Relaxed structures: amorphous SiO2/HfO2 with an oxide layer of 75% Na and 25% Ba

Each slab has the added oxide between SiO2 below and HfO2 above. Learned potentials melted, quenched and relaxed it. DFT then relaxed only its middle, for up to 12 steps.

A slab (Ba2Hf24Na6O101Si24), relaxed in r2SCAN:
157
Lattice="10.5 0 0 0 10.5 0 0 0 28" pbc="T T F"
O 6.88 1.986 5.014
O 9.453 3.037 5.004
O 0.9 5.006 5.107
O 8.8 5.603 5.228
O 7.811 8.13 5.249
O 8.746 0.333 5.387
O 3.539 5.602 5.405
O 6.226 5.941 5.507
Si 8.409 1.913 5.59
Si 9.922 4.499 5.624
O 1.839 7.519 5.618
O 4.389 0.881 5.667
O 4.967 3.49 5.713
Si 5.539 1.998 5.937
Si 2.026 5.938 5.871
Si 7.684 6.596 5.85
O 10.185 8.838 5.936
O 2.057 10.131 5.918
Si 4.941 5.082 6.024
Si 8.664 9.329 5.997
Si 1.22 8.806 6.361
Si 3.386 0.126 6.708
O 8.416 2.32 7.161
O 10.035 4.465 7.253
O 3.985 9.291 7.394
O 5.978 1.661 7.483
O 1.813 5.718 7.472
O 7.998 6.759 7.465
O 8.048 9.364 7.517
O 4.933 5.23 7.627
O 3.024 1.074 7.951
O 1.68 3.224 8.05
O 1.264 8.725 7.982
Si 0.859 4.606 8.167
O 5.887 7.891 8.176
Si 7.259 2.281 8.276
Si 7.469 8.053 8.317
Si 4.512 8.521 8.695
Si 2.815 2.379 8.823
O 6.792 3.719 8.883
Si 5.271 4.352 8.91
O 4.214 3.154 9.004
O 3.339 7.661 9.288
O 7.359 1.055 9.445
Si 1.905 8.506 9.455
O 0.368 4.794 9.71
O 5.19 9.707 9.711
O 7.643 8.704 9.832
O 5.032 5.397 10.101
Si 6.759 10.141 10.176
O 2.081 9.818 10.276
O 2.387 2.068 10.351
O 1.128 7.402 10.386
Si 10.411 4.63 11.277
Na 3.81 0.059 11.377
O 8.813 4.685 11.516
Si 4.425 5.353 11.591
Si 2.303 2.892 11.744
O 3.394 4.099 11.729
Si 1.712 6.927 11.825
O 6.702 10.289 11.764
O 0.702 3.284 11.871
O 3.357 6.584 11.924
Na 0.653 10.043 11.892
O 0.69 5.73 12.198
O 5.798 5.35 12.467
Si 7.577 4.899 12.744
Na 6.703 7.957 12.765
O 2.868 1.955 12.908
O 1.519 8.025 12.977
O 7.363 3.444 13.31
O 8.048 6.204 13.537
O 3.338 10.114 13.686
O 0.772 0.65 13.806
Ba 6.262 1.205 13.936
Na 9.716 2.32 13.97
Si 2.321 0.861 14.078
O 5.075 7.52 14.348
Hf 3.033 8.166 14.413
Na 4.891 5.263 14.76
Ba 9.849 7.807 14.816
O 2.731 6.177 15.283
O 8.124 1.86 15.419
O 7.001 9.055 15.353
O 2.75 1.611 15.478
O 1.67 8.838 15.593
Si 5.607 8.295 15.676
O 4.173 8.978 16.124
O 6.043 7.418 17.024
O 0.978 3.735 17.062
Hf 2.196 5.498 17.071
O 8.797 7.385 17.112
Hf 7.732 1.773 17.238
O 6.501 3.457 17.18
Na 7.496 5.523 17.235
O 0.894 7.108 17.225
O 9.067 10.487 17.184
O 6.402 0.215 17.291
Hf 2.323 2.131 17.359
O 1.498 0.221 17.507
O 3.583 4.027 17.505
Hf 2.316 8.758 17.502
Hf 7.771 9.006 17.57
O 3.352 6.86 17.991
O 3.981 1.734 18.416
O 9.259 2.115 18.55
Hf 10.377 0.179 18.743
Hf 5.233 3.569 18.653
Hf 10.39 3.796 18.846
O 9.133 5.306 18.755
Hf 10.101 7.119 18.768
Hf 5.047 7.327 18.831
O 3.906 9.175 18.804
Hf 5.17 0.216 18.854
O 5.91 5.473 19.143
O 9.126 8.945 19.132
O 1.221 2.047 19.237
O 1.214 5.41 19.23
O 1.128 8.865 19.211
O 6.442 8.902 19.239
O 6.407 1.929 19.313
O 5.235 0.197 20.91
O 10.484 0.194 20.907
O 5.234 3.694 20.911
O 10.483 3.689 20.903
O 5.234 7.194 20.91
O 10.482 7.193 20.903
O 2.515 0.193 21.101
O 7.764 0.199 21.105
O 2.514 3.696 21.098
O 7.763 3.697 21.104
O 2.513 7.194 21.103
O 7.763 7.198 21.11
Hf 1.399 1.944 21.384
Hf 6.649 1.947 21.394
Hf 1.401 5.443 21.385
Hf 6.651 5.446 21.395
Hf 1.401 8.944 21.386
Hf 6.652 8.948 21.393
Hf 3.987 0.194 22.493
Hf 9.238 0.196 22.493
Hf 3.985 3.694 22.494
Hf 9.239 3.694 22.491
Hf 3.987 7.193 22.495
Hf 9.241 7.194 22.494
O 0.036 1.945 22.863
O 2.842 1.946 22.91
O 5.284 1.944 22.87
O 8.093 1.947 22.918
O 0.037 5.442 22.86
O 2.842 5.444 22.915
O 5.285 5.445 22.869
O 8.095 5.445 22.921
O 0.037 8.939 22.862
O 2.842 8.945 22.916
O 5.285 8.944 22.866
O 8.095 8.95 22.92

A slab (Ba2Hf24Na6O101Si24), relaxed in r2SCAN:
157
Lattice="10.5 0 0 0 10.5 0 0 0 29" pbc="T T F"
O 8.882 0.385 5.241
O 0.942 1.291 5.335
O 3.593 0.827 5.468
O 0.524 9.231 5.464
O 6.196 0.616 5.553
O 0.556 6.672 5.695
Si 10.387 0.167 5.821
O 7.774 2.646 6.034
O 2.601 3.229 5.976
Si 7.65 1.052 6.087
Si 2.325 1.642 6.077
O 9.667 4.363 6.192
O 2.803 8.039 6.2
Si 1.197 8.036 6.316
O 5.389 7.23 6.383
Si 4.857 0.524 6.452
O 7.023 5.058 6.457
Si 8.195 3.984 6.813
O 4.294 5.002 6.788
Si 0.125 5.529 6.762
Si 5.708 5.776 7.045
Si 4.173 8.086 7.061
Si 2.924 4.26 7.191
O 4.696 9.592 7.153
O 10.269 0.291 7.431
O 1.544 5.079 7.422
O 7.701 0.554 7.639
O 2.305 1.253 7.68
O 4.858 1.587 7.71
O 9.619 6.216 7.856
O 0.794 8.129 7.914
O 8.791 8.791 8.336
Si 8.999 10.402 8.341
O 8.339 3.732 8.41
Si 3.509 1.893 8.587
O 3.242 3.494 8.597
O 5.988 5.991 8.632
O 3.883 7.493 8.554
Si 9.894 7.629 8.592
Si 4.812 6.622 9.597
O 8.864 0.401 9.88
O 3.812 1.389 10.038
Si 8.799 3.665 9.953
O 10.229 2.929 10.151
O 4.005 5.375 10.236
O 10.123 7.34 10.165
O 7.64 2.705 10.609
O 6.247 0.446 10.69
O 8.741 5.089 10.713
O 5.338 7.621 10.757
Si 7.737 1.083 10.867
Na 2.716 8.511 11.108
Si 4.809 0.999 11.26
O 1.752 3.977 11.306
Si 9.224 6.565 11.322
O 7.875 7.486 11.322
O 1.415 1.309 11.549
Si 0.692 2.772 11.477
Na 5.915 4.188 11.464
Si 2.937 5.12 11.506
O 2.337 6.53 11.888
Si 6.418 7.612 12.039
O 3.786 10.441 11.986
O 5.107 2.212 12.233
O 8.351 0.883 12.339
Na 9.968 9.413 12.632
Si 2.287 0.437 12.67
O 3.853 4.485 12.661
O 9.89 6.49 12.75
O 10.185 2.833 12.783
O 6.112 6.147 12.764
O 6.33 8.814 13.05
O 1.656 9.526 13.006
Si 9.119 1.759 13.538
O 2.713 1.461 13.86
Hf 4.16 2.957 13.968
Na 8.709 4.956 13.968
Na 4.576 9.769 14.022
O 8.077 2.722 14.313
Ba 1.891 6.432 14.333
O 9.773 0.607 14.404
Si 5.823 5.973 14.391
O 5.743 4.342 14.696
O 4.585 6.907 14.907
O 5.291 1.631 15.118
O 7.229 6.461 15.063
O 3.067 4.078 15.219
Ba 7.564 9.453 15.436
Na 0.875 1.147 15.837
Hf 6.902 2.76 16.044
O 4.789 9.595 16.223
Hf 4.051 0.9 16.945
O 7.833 1.216 16.868
O 8.152 4.324 16.883
O 9.042 7.55 16.921
Hf 3.928 4.339 16.995
O 2.797 6.291 17.023
Hf 4.569 7.71 16.976
O 2.342 10.364 16.973
Hf 7.384 6.296 17.106
O 5.435 5.688 17.179
O 2.651 2.561 17.337
O 5.286 2.871 17.27
O 6.429 8.003 17.484
O 10.317 10.047 18.067
O 10.309 2.561 18.194
Hf 8.962 1.003 18.556
Hf 9.202 4.228 18.683
Hf 9.433 8.318 18.683
O 3.62 8.058 18.795
O 3.987 0.62 18.853
O 0.695 4.869 18.902
Hf 2.14 6.331 18.924
Hf 1.996 9.866 18.865
Hf 1.744 2.875 19.039
O 3.35 4.526 18.979
O 8.166 6.115 19.038
O 7.876 2.751 19.122
O 0.927 7.95 19.051
O 7.975 9.733 19.094
O 1.378 1.04 19.606
O 5.483 6.218 20.249
O 5.448 2.726 20.324
O 5.509 9.701 20.355
O 8.932 1 20.695
O 8.948 4.413 20.722
O 8.94 7.954 20.707
Hf 4.558 0.947 20.816
O 2.981 2.784 20.805
Hf 4.53 4.454 20.824
O 2.994 6.298 20.807
Hf 4.538 8 20.828
O 3.004 9.639 20.818
Hf 7.425 2.721 21.094
Hf 7.424 6.225 21.094
Hf 7.424 9.722 21.097
O 6.534 0.972 21.719
O 6.536 4.473 21.712
O 6.534 7.972 21.721
O 0.509 2.712 21.75
O 0.509 6.218 21.753
O 0.508 9.716 21.762
Hf 9.946 0.97 22.466
Hf 9.948 4.471 22.454
Hf 9.946 7.971 22.462
O 3.587 0.968 22.64
O 3.589 4.472 22.638
Hf 2.26 2.717 22.687
Hf 2.261 6.219 22.689
O 3.591 7.971 22.65
Hf 2.261 9.716 22.692
O 8.732 2.72 22.813
O 8.73 6.215 22.809
O 8.73 9.716 22.82
O 1.221 0.971 23.536
O 1.221 4.465 23.526
O 1.22 7.965 23.534

A slab (Ba2Hf24Na6O101Si24), relaxed in r2SCAN:
157
Lattice="10.5 0 0 0 10.5 0 0 0 29" pbc="T T F"
O 8.595 2.858 5.415
O 0.786 3.398 5.591
O 10.207 0.818 5.679
O 5.875 2.416 5.736
O 2.65 5.409 5.753
O 3.262 2.797 5.889
Si 10.053 2.413 6.017
O 3.583 8.041 5.963
O 1.741 9.798 5.955
O 4.184 0.282 6.175
Si 7.246 3.088 6.316
Si 2.167 3.931 6.294
Si 4.482 1.883 6.42
O 9.866 8.601 6.373
O 5.073 6.066 6.527
Si 0.245 10.005 6.489
O 7.181 4.684 6.598
Si 3.532 6.531 6.567
O 7.477 7.368 6.564
Si 3.209 9.513 6.55
Si 6.567 6.095 7.101
Si 8.673 8.107 7.397
O 10.048 2.59 7.627
O 7.49 2.323 7.725
O 2.063 4.099 7.928
O 4.572 2.184 8.009
O 2.935 6.519 8.087
O 0.291 10.341 8.079
O 3.147 9.309 8.153
O 8.343 9.506 8.192
Si 8.811 2.454 8.647
O 6.499 6.269 8.722
O 8.938 7.068 8.666
Si 2.335 5.307 8.999
Si 9.527 10.202 9.089
Si 4.122 2.867 9.544
O 9.023 1.16 9.565
O 8.897 3.715 9.639
O 3.642 4.488 9.643
Si 7.692 6.797 9.7
Si 3.095 9.051 9.734
O 1.19 5.633 10.072
O 2.769 7.549 10.229
O 2.985 2.012 10.255
Na 0.916 2.962 10.337
O 6.989 8.096 10.342
O 4.577 9.352 10.336
O 5.47 2.875 10.537
O 9.855 9.465 10.46
O 1.91 9.85 10.51
O 8.227 5.876 10.897
Si 8.826 4.361 11.155
Si 1.717 6.762 11.156
Si 5.659 8.451 11.178
Si 0.62 9.385 11.481
O 4.993 7.111 11.826
O 0.599 7.743 11.75
O 10.184 4.238 11.935
Si 6.208 2.861 11.98
O 7.593 3.67 11.958
O 6.498 1.335 12.409
O 2.561 6.093 12.361
O 6.164 9.322 12.388
Ba 3.183 0.72 12.504
O 0.699 10.251 12.79
Si 3.749 7.161 12.949
O 3.096 8.598 13.071
O 5.381 3.586 13.213
Si 6.391 0.043 13.398
Na 6.432 5.912 13.397
Na 0.944 5.019 13.607
O 5.044 0.183 14.278
O 4.341 6.494 14.262
O 7.625 10.134 14.316
Si 5.427 3.376 14.87
O 7.405 6.926 15.166
Ba 1.257 8.746 15.152
O 6.57 2.332 15.338
O 4.068 2.588 15.303
O 5.669 4.797 15.628
O 1.908 5.585 15.57
Hf 7.696 8.782 15.82
Hf 5.203 0.958 16.194
Na 8.588 2.366 16.228
Na 2.222 3.317 16.229
Hf 3.716 6.024 16.156
O 9.458 9.566 16.166
O 3.198 7.928 16.577
O 6.024 9.558 16.68
Hf 7.009 5.884 16.915
O 3.607 0.26 17.197
O 8.331 4.401 17.368
Na 0.309 5.896 17.381
O 8.246 7.443 17.435
O 5.356 6.928 17.524
O 0.428 1.314 17.579
O 3.773 4.537 17.579
O 0.542 8.264 17.764
Hf 4.455 8.752 17.819
O 8.369 1.056 17.955
O 5.641 1.431 18.102
O 1.134 3.934 18.074
Hf 9.818 10.128 18.07
Si 0.712 2.482 18.651
O 2.955 9.278 19.135
Hf 3.842 0.972 19.214
O 8.078 9.44 19.208
Hf 2.928 4.255 19.265
O 7.207 5.849 19.309
Hf 7.073 0.789 19.389
O 2.117 2.138 19.391
Hf 8.356 4.104 19.389
O 2.406 6.201 19.401
Hf 8.368 7.456 19.445
Hf 1.491 8.006 19.455
O 10.033 2.806 19.73
O 5.294 9.98 19.704
O 10.018 6.379 19.763
O 7.218 2.721 19.911
O 4.451 2.793 19.864
O 0.121 9.586 19.885
O 3.58 0.943 21.441
O 8.831 0.949 21.435
O 3.576 4.447 21.439
O 8.825 4.449 21.436
O 3.579 7.947 21.442
O 8.828 7.94 21.439
O 0.856 0.942 21.637
O 6.108 0.943 21.628
O 0.854 4.443 21.641
O 6.104 4.443 21.629
O 0.856 7.937 21.64
O 6.105 7.944 21.63
Hf 4.99 2.692 21.92
Hf 10.241 2.692 21.923
Hf 4.989 6.193 21.919
Hf 10.239 6.19 21.929
Hf 4.989 9.694 21.923
Hf 10.243 9.69 21.922
Hf 2.327 0.941 23.026
Hf 7.577 0.943 23.018
Hf 2.328 4.441 23.027
Hf 7.574 4.442 23.02
Hf 2.327 7.939 23.029
Hf 7.575 7.942 23.021
O 3.62 2.692 23.392
O 6.427 2.693 23.446
O 8.868 2.695 23.391
O 3.623 6.193 23.395
O 6.428 6.193 23.444
O 8.869 6.192 23.4
O 3.621 9.695 23.398
O 6.428 9.693 23.447
O 8.869 9.696 23.389
O 1.179 2.691 23.453
O 1.18 6.19 23.459
O 1.178 9.689 23.452

A slab (Ba2Hf24Na6O101Si24), relaxed in r2SCAN:
157
Lattice="10.5 0 0 0 10.5 0 0 0 29" pbc="T T F"
O 2.804 2.815 5.501
O 8.186 3.61 5.482
O 5.684 2.677 5.648
O 4.209 0.537 5.712
O 9.304 6.249 5.739
O 0.268 4.088 5.822
O 7.726 0.898 5.866
O 0.856 7.983 5.924
Si 4.201 2.12 6.074
O 6.186 9.282 6.145
Si 7.235 2.443 6.157
Si 9.264 4.665 6.155
O 3.549 8.567 6.232
O 8.827 8.846 6.165
Si 1.425 3.113 6.393
Si 9.853 7.605 6.475
Si 4.667 9.713 6.533
Si 7.643 9.903 6.558
O 0.707 1.694 6.786
Si 2.077 8.446 6.907
O 1.689 9.894 7.512
O 4.124 2.274 7.68
O 8.797 4.752 7.71
O 7.365 2.613 7.779
O 1.978 3.761 7.778
Si 0.971 0.713 8.069
O 2.145 7.383 8.14
O 10.065 7.369 8.101
O 4.688 10.034 8.121
O 7.71 10.076 8.168
Si 2.926 2.761 8.647
Si 7.881 3.848 8.697
O 10.11 0.345 8.832
O 1.993 1.491 9.077
Si 0.854 7.152 9.104
O 6.572 4.509 9.377
Si 8.722 10.233 9.407
O 3.581 3.588 9.822
Si 4.616 9.819 9.78
O 8.93 3.61 9.933
O 0.953 5.738 9.854
O 8.613 8.766 10.102
O 0.876 8.384 10.156
O 6.035 9.259 10.293
O 6.716 6.83 10.435
O 3.435 8.827 10.374
O 8.281 0.784 10.536
O 4.463 0.74 10.571
Si 6.452 5.298 10.795
Si 7.219 8.305 10.816
Si 2.087 8.462 11.25
Si 3.767 3.981 11.362
Si 8.999 4.035 11.516
O 4.985 5.049 11.459
Si 1.207 5.575 11.458
O 7.617 4.829 11.826
O 6.46 1.932 11.948
O 2.314 4.474 11.869
O 1.922 6.963 11.946
Si 7.983 1.387 11.999
O 10.277 4.958 11.966
Si 4.938 1.301 12.067
Na 1.849 1.399 12.157
O 3.984 2.652 12.226
O 9.038 2.606 12.28
O 7.486 8.381 12.393
O 1.854 9.553 12.387
O 8.115 0.321 13.197
O 9.976 8.977 13.238
O 4.699 0.444 13.346
Si 8.397 9.212 13.47
Si 0.893 9.624 13.808
O 0.85 0.713 14.038
Na 6.444 1.521 14.673
O 7.925 8.77 14.906
O 1.497 8.834 15.045
Na 9.937 2.076 15.082
O 8.031 3.103 15.089
Na 5.805 6.025 15.062
Ba 3.116 0.673 15.674
O 5.626 4.176 16.22
O 5.781 0.294 16.392
Na 2.975 7.746 16.449
O 5.247 7.686 16.396
Hf 6.774 9.028 16.576
Hf 7.547 3.691 16.805
Ba 10.072 7.542 17.123
O 8.822 5.124 17.505
O 1.112 2.454 17.709
O 7.441 7.327 17.73
O 8.419 9.692 17.651
O 3.399 9.791 17.744
O 3.751 2.176 17.832
O 8.908 2.449 17.791
O 1.035 5.503 17.774
O 3.73 5.81 17.89
Na 10.221 0.578 18.042
Hf 4.736 3.988 18.041
O 6.328 2.569 18.271
Hf 10.45 3.933 18.327
Hf 5.151 0.631 18.377
Hf 5.343 7.141 18.468
O 5.85 9.188 18.475
O 6.208 5.201 18.764
O 1.469 7.753 18.972
Hf 2.345 2.211 19.442
Hf 2.309 5.888 19.376
O 1.361 0.451 19.519
Hf 7.961 6 19.46
Hf 7.694 9.19 19.534
Hf 2.527 9.366 19.491
Hf 7.932 2.047 19.571
O 6.612 0.545 19.776
O 1.25 4.006 19.857
O 3.807 3.977 19.873
O 8.93 4.052 19.919
O 3.849 7.52 19.892
O 9.184 7.584 19.863
O 9.098 0.503 19.98
O 3.881 0.617 19.983
O 6.608 7.435 20.079
O 2.702 2.289 21.598
O 7.952 2.297 21.601
O 2.707 5.795 21.597
O 7.955 5.793 21.603
O 2.705 9.3 21.602
O 7.956 9.294 21.602
O 5.23 2.292 21.795
O 10.48 2.295 21.798
O 5.233 5.795 21.799
O 10.483 5.793 21.792
O 5.235 9.294 21.793
O 10.482 9.294 21.8
Hf 4.116 0.543 22.086
Hf 9.368 0.543 22.086
Hf 4.12 4.043 22.081
Hf 9.366 4.044 22.086
Hf 4.121 7.545 22.083
Hf 9.369 7.543 22.086
Hf 1.454 2.292 23.185
Hf 6.701 2.293 23.186
Hf 1.455 5.792 23.181
Hf 6.705 5.793 23.189
Hf 1.454 9.293 23.187
Hf 6.704 9.293 23.186
O 0.306 0.544 23.613
O 2.747 0.545 23.561
O 5.555 0.543 23.612
O 7.996 0.546 23.557
O 0.308 4.046 23.611
O 2.749 4.043 23.552
O 5.556 4.043 23.61
O 7.998 4.045 23.561
O 0.308 7.541 23.612
O 2.749 7.545 23.553
O 5.557 7.547 23.614
O 7.999 7.543 23.559

A slab (Ba2Hf24Na6O101Si24), relaxed in r2SCAN:
157
Lattice="10.5 0 0 0 10.5 0 0 0 29" pbc="T T F"
O 7.322 1.73 5.483
O 6.641 9.567 5.562
O 9.236 10.458 5.591
O 7.495 7.1 5.749
O 0.609 8.67 5.708
O 7.77 4.581 5.801
Si 7.697 0.242 6.035
O 1.306 0.767 5.951
O 10.034 6.24 6.014
O 2.22 6.694 6.208
O 4.83 7.526 6.15
Si 0.179 10.134 6.246
Si 6.352 8.117 6.295
O 3.028 2.708 6.421
Si 7.357 3.101 6.389
Si 8.454 5.959 6.391
O 4.219 4.967 6.511
Si 0.727 7.261 6.508
Si 3.73 6.478 6.775
O 5.844 3.1 7.006
Si 1.938 1.7 7.123
Si 4.263 3.494 7.178
O 8.655 2.882 7.318
O 7.672 0.173 7.669
O 0.671 2.4 7.924
O 6.643 8.289 7.877
O 0.143 10.117 7.876
O 8.443 6.073 8.024
O 0.541 7.594 8.109
O 2.887 0.908 8.21
O 3.634 6.554 8.372
Si 9.725 2.888 8.505
Si 7.491 9.409 8.678
O 3.903 3.24 8.77
Si 0.024 8.908 8.957
O 10.012 4.357 9.14
O 8.908 8.745 9.068
Si 3.662 1.697 9.414
Si 9.009 5.59 9.477
O 5.064 0.993 9.705
Si 3.638 6.836 9.918
O 9.249 2.307 9.994
O 6.944 9.872 10.124
O 2.577 8.01 10.256
O 0.557 9.481 10.338
O 7.938 4.704 10.38
O 5.128 7.266 10.395
O 9.87 6.561 10.454
Na 1.562 3.61 10.692
O 2.835 1.724 10.805
O 3.285 5.492 10.799
Si 5.796 0.212 10.949
Si 8.937 3.579 11.168
Si 1.576 8.704 11.354
O 10.267 4.4 11.624
O 4.825 9.57 11.615
Si 5.068 8 11.842
Na 6.084 3.436 11.946
Si 0.041 6.071 11.997
O 6.346 1.139 12.08
O 0.712 7.66 12.189
O 2.186 9.896 12.248
Si 2.32 1.067 12.335
Ba 9.003 0.546 12.388
O 8.23 2.918 12.39
Si 3.13 5.821 12.425
O 0.888 1.728 12.538
O 3.695 7.393 12.565
O 6.436 7.7 12.64
O 1.571 5.493 12.683
O 9.317 6.174 13.083
O 4.076 5.037 13.449
O 3.381 1.367 13.491
Na 1.961 3.3 14.187
Si 6.613 8.051 14.235
O 7.119 9.589 14.406
Si 8.905 5.998 14.608
Na 3.227 9.455 14.638
O 7.857 7.234 14.913
O 5.215 7.686 14.904
Ba 5.522 1.432 15.076
O 8.28 4.637 15.255
Hf 3.922 6.145 15.339
O 2.402 7.351 15.451
O 10.179 8.851 15.529
O 10.208 6.07 15.588
O 3.097 4.36 15.896
O 8.233 1.035 16.047
Hf 8.37 9.567 16.093
Hf 0.797 7.644 16.514
O 4.069 0.016 16.675
Hf 9.191 4.704 17.074
O 4.557 6.044 17.203
O 6.954 9.159 17.341
O 5.104 2.741 17.428
O 10.355 2.985 17.497
Hf 3.883 4.266 17.735
O 9.601 10.104 17.792
Hf 8.836 1.578 17.888
O 7.991 5.965 17.935
O 0.116 6.377 17.949
O 7.782 3.305 18.025
O 1.839 8.94 18.042
Hf 3.572 10.283 18.45
O 1.958 1.066 18.916
O 2.267 4.267 18.874
Na 5.952 6.536 18.865
O 7.356 0.965 19.108
Hf 6.107 2.684 19.146
Hf 0.506 9.998 19.181
Hf 0.904 2.959 19.265
Hf 6.641 9.52 19.272
Hf 9.148 6.598 19.374
O 4.748 8.755 19.368
Na 2.028 6.561 19.455
O 4.794 1.084 19.63
O 5.032 4.403 19.563
O 10.032 1.322 19.701
O 9.942 4.609 19.739
O 7.687 7.988 19.747
O 10.288 8.228 19.801
O 0.876 2.923 21.365
O 6.124 2.928 21.358
O 0.878 6.429 21.364
O 6.126 6.425 21.356
O 0.877 9.925 21.368
O 6.127 9.925 21.358
O 3.595 2.926 21.55
O 8.85 2.928 21.558
O 3.6 6.427 21.558
O 8.848 6.429 21.552
O 3.599 9.929 21.55
O 8.852 9.926 21.558
Hf 4.715 1.178 21.837
Hf 9.967 1.177 21.849
Hf 4.713 4.676 21.839
Hf 9.963 4.679 21.843
Hf 4.715 8.178 21.837
Hf 9.967 8.177 21.848
Hf 2.129 2.925 22.947
Hf 7.376 2.926 22.944
Hf 2.129 6.426 22.948
Hf 7.376 6.426 22.943
Hf 2.134 9.926 22.949
Hf 7.379 9.925 22.944
O 0.835 1.178 23.325
O 6.083 1.179 23.311
O 0.831 4.681 23.316
O 6.079 4.677 23.315
O 0.837 8.175 23.323
O 6.083 8.178 23.312
O 3.279 1.177 23.366
O 8.524 1.176 23.37
O 3.273 4.673 23.368
O 8.521 4.679 23.367
O 3.279 8.18 23.367
O 8.525 8.174 23.371

A slab (Ba2Hf24Na6O101Si24), relaxed in r2SCAN:
157
Lattice="10.5 0 0 0 10.5 0 0 0 28" pbc="T T F"
O 2.17 0.05 5.047
O 9.89 1.242 5.007
O 4.675 0.869 5.072
O 7.197 1.579 5.249
O 4.207 8.718 5.409
O 5.341 3.475 5.528
Si 0.76 0.581 5.7
Si 3.661 10.243 5.677
Si 5.706 1.906 5.792
O 4.379 6.017 5.786
O 2.787 3.875 5.889
Si 8.631 1.666 6
Si 4.265 4.461 6.241
Si 4.683 7.5 6.399
O 0.191 9.733 6.407
O 1.183 1.843 6.625
O 8.65 3.185 6.589
O 0.354 4.46 6.557
O 6.298 7.531 6.661
Si 1.56 3.396 6.836
O 8.454 5.859 6.964
O 8.646 0.603 7.242
Si 9.352 4.511 7.193
O 3.704 10.429 7.302
O 5.608 1.663 7.409
Si 7.62 7.162 7.548
O 8.622 8.437 7.545
Si 9.533 9.768 7.549
O 3.813 7.754 7.755
O 4.452 4.374 7.866
Si 4.726 0.668 8.332
O 2.054 3.38 8.382
O 2.312 5.916 8.499
O 9.582 4.357 8.789
Si 3.081 4.524 8.822
O 7.138 6.798 9.017
Si 2.895 7.348 9.011
O 10.079 9.827 9.049
O 1.851 8.55 9.21
O 5.775 10.256 9.161
O 3.882 1.543 9.388
Na 6.103 3.652 9.603
Si 0.716 9.334 10.063
Si 10.116 4.274 10.33
O 3.498 4.455 10.362
O 3.568 7.033 10.46
Si 6.651 7.001 10.535
O 0.407 2.884 10.573
O 1.252 0.202 10.721
O 0.47 5.62 10.668
O 5.728 5.695 10.799
Si 6.013 9.984 10.801
O 5.889 8.348 10.868
Si 4.18 1.609 11.015
Si 4.147 5.687 11.229
O 0.204 8.25 11.193
O 4.584 0.054 11.443
O 5.333 2.611 11.369
O 8.806 4.366 11.357
Si 1.116 1.693 11.502
O 7.947 6.875 11.469
O 7.348 10.475 11.473
O 2.737 1.973 11.737
Si 0.549 6.753 11.864
Si 8.447 5.632 12.396
O 1.894 6.808 12.655
O 0.326 1.487 12.828
O 4.083 5.409 12.797
Na 8.69 8.932 12.774
O 9.863 6.303 12.92
Ba 8.214 2.084 13.027
Ba 2.236 9.6 13.218
Na 4.169 3.122 13.387
O 7.596 5.29 13.665
O 6.033 2.096 14.229
O 10.436 9.317 14.181
Hf 2.886 5.868 14.394
O 1.552 4.402 14.568
O 8.057 7.87 14.682
O 9.409 3.963 14.842
O 2.794 7.734 14.916
O 3.589 0.021 15.18
Hf 8.985 6.141 15.301
Na 6.245 4.555 15.38
Si 0.345 3.957 15.572
Hf 5.232 1.288 15.71
Si 10.398 9.172 15.755
O 3.519 2.479 15.881
O 4.012 5.121 15.877
O 10.328 7.59 16.253
Hf 7.139 8.384 16.348
O 5.23 7.873 16.404
O 1.258 9.866 16.414
O 0.078 5.28 16.523
O 6.3 10.302 16.491
O 0.688 2.679 16.553
Hf 3.434 8.662 16.56
O 9.13 9.862 16.55
Hf 2.353 1.062 16.704
O 7.712 6.312 16.735
O 5.855 2.849 17.009
Hf 3.803 3.864 17.48
O 3.813 10.435 17.612
O 2.299 7.523 17.724
Hf 0.605 6.634 18.084
O 2.169 4.819 18.177
O 2.595 2.28 18.289
O 7.454 8.875 18.346
Hf 5.714 10.094 18.585
Hf 9.107 10.129 18.587
O 7.556 1.034 18.662
Hf 0.835 3.187 18.681
Na 4.017 6.532 18.662
Hf 6.555 2.747 18.881
O 5.174 4.506 18.921
O 10.298 1.372 19.016
Na 7.236 6.676 19.012
O 10.151 8.315 18.987
O 10.26 4.864 19.102
O 5.114 1.492 19.185
O 4.939 8.428 19.16
O 8.68 3.085 20.748
O 8.674 6.595 20.749
O 8.67 10.095 20.747
O 3.429 3.091 20.752
O 3.422 6.6 20.756
O 3.42 10.098 20.753
O 0.707 3.092 20.941
O 5.957 3.093 20.94
O 0.7 6.594 20.948
O 5.949 6.595 20.95
O 0.698 10.095 20.947
O 5.948 10.094 20.949
Hf 4.835 1.345 21.236
Hf 10.086 1.344 21.233
Hf 4.84 4.842 21.237
Hf 10.091 4.84 21.231
Hf 4.833 8.346 21.241
Hf 10.085 8.345 21.233
Hf 2.173 3.092 22.335
Hf 7.424 3.09 22.331
Hf 2.171 6.595 22.338
Hf 7.424 6.592 22.334
Hf 2.169 10.096 22.337
Hf 7.421 10.093 22.334
O 3.464 1.345 22.71
O 8.714 1.339 22.706
O 3.467 4.843 22.706
O 8.718 4.839 22.7
O 3.462 8.35 22.713
O 8.714 8.345 22.704
O 1.021 1.348 22.762
O 6.274 1.346 22.761
O 1.027 4.842 22.761
O 6.279 4.841 22.761
O 1.022 8.345 22.761
O 6.274 8.344 22.764
